Relaxed structures: Pnma LaYO3(100) on Pa-3 PtP2(110)

1 cell of LaYO3(100) on 1 of PtP2(110), with [001] along [001]; the film is strained by −2.6% and −4.8% in the plane and +3.1% along its normal. The learned potential PET-MAD placed the film on the substrate, for up to three pairs of terminations. DFT then relaxed up to 6 Å on each side of the interface, with the rest of the substrate held and the rest of the film rigid, and the same atoms of each slab alone.

The strained slab of Pnma LaYO3(100) alone (12 La, 36 O and 12 Y atoms), relaxed in r2SCAN+rVV10:
60
Lattice="5.7128 0 0 0 8.0792 0 0 0 30.72" pbc="T T F"
O 5.633 3.892 6.679
O 5.633 7.638 6.68
O 2.817 5.765 7.029
La 0.648 1.726 7.289
Y 3.653 3.857 7.579
Y 3.653 7.673 7.58
O 4.077 1.725 7.715
La 0.702 5.765 7.788
O 1.843 0.252 8.793
O 1.844 3.2 8.793
O 4.571 4.237 9.486
O 4.569 7.295 9.488
La 3.412 1.726 10.246
O 1.476 5.766 10.225
Y 0.7 3.758 10.651
Y 0.7 7.774 10.652
O 5.638 1.727 10.985
La 3.625 5.765 11.067
O 2.475 0.248 11.869
O 2.48 3.209 11.863
O 5.336 4.284 12.596
O 5.333 7.247 12.594
La 0.768 1.727 13.421
O 2.758 5.766 13.391
Y 3.536 3.746 13.795
Y 3.534 7.787 13.796
O 4.313 1.727 14.2
La 0.589 5.766 14.17
O 1.738 0.247 14.999
O 1.733 3.211 14.994
O 4.59 4.282 15.728
O 4.593 7.249 15.728
O 1.457 5.766 16.524
La 3.447 1.727 16.554
Y 0.678 3.747 16.926
Y 0.68 7.787 16.929
O 5.614 1.727 17.333
La 3.626 5.766 17.303
O 2.475 0.248 18.133
O 2.48 3.209 18.127
O 5.336 4.284 18.859
O 5.333 7.247 18.858
La 0.76 1.726 19.643
O 2.774 5.767 19.682
Y 3.553 3.739 20.076
Y 3.552 7.794 20.079
O 4.33 1.727 20.519
La 0.56 5.766 20.467
O 1.688 0.201 21.204
O 1.689 3.247 21.203
O 4.681 4.312 21.951
O 4.681 7.222 21.955
O 1.285 5.765 22.946
La 3.554 1.726 22.96
Y 0.797 3.635 23.11
Y 0.798 7.895 23.114
La 3.514 5.766 23.496
O 5.671 1.725 23.679
O 2.768 3.606 24.054
O 2.768 7.924 24.058
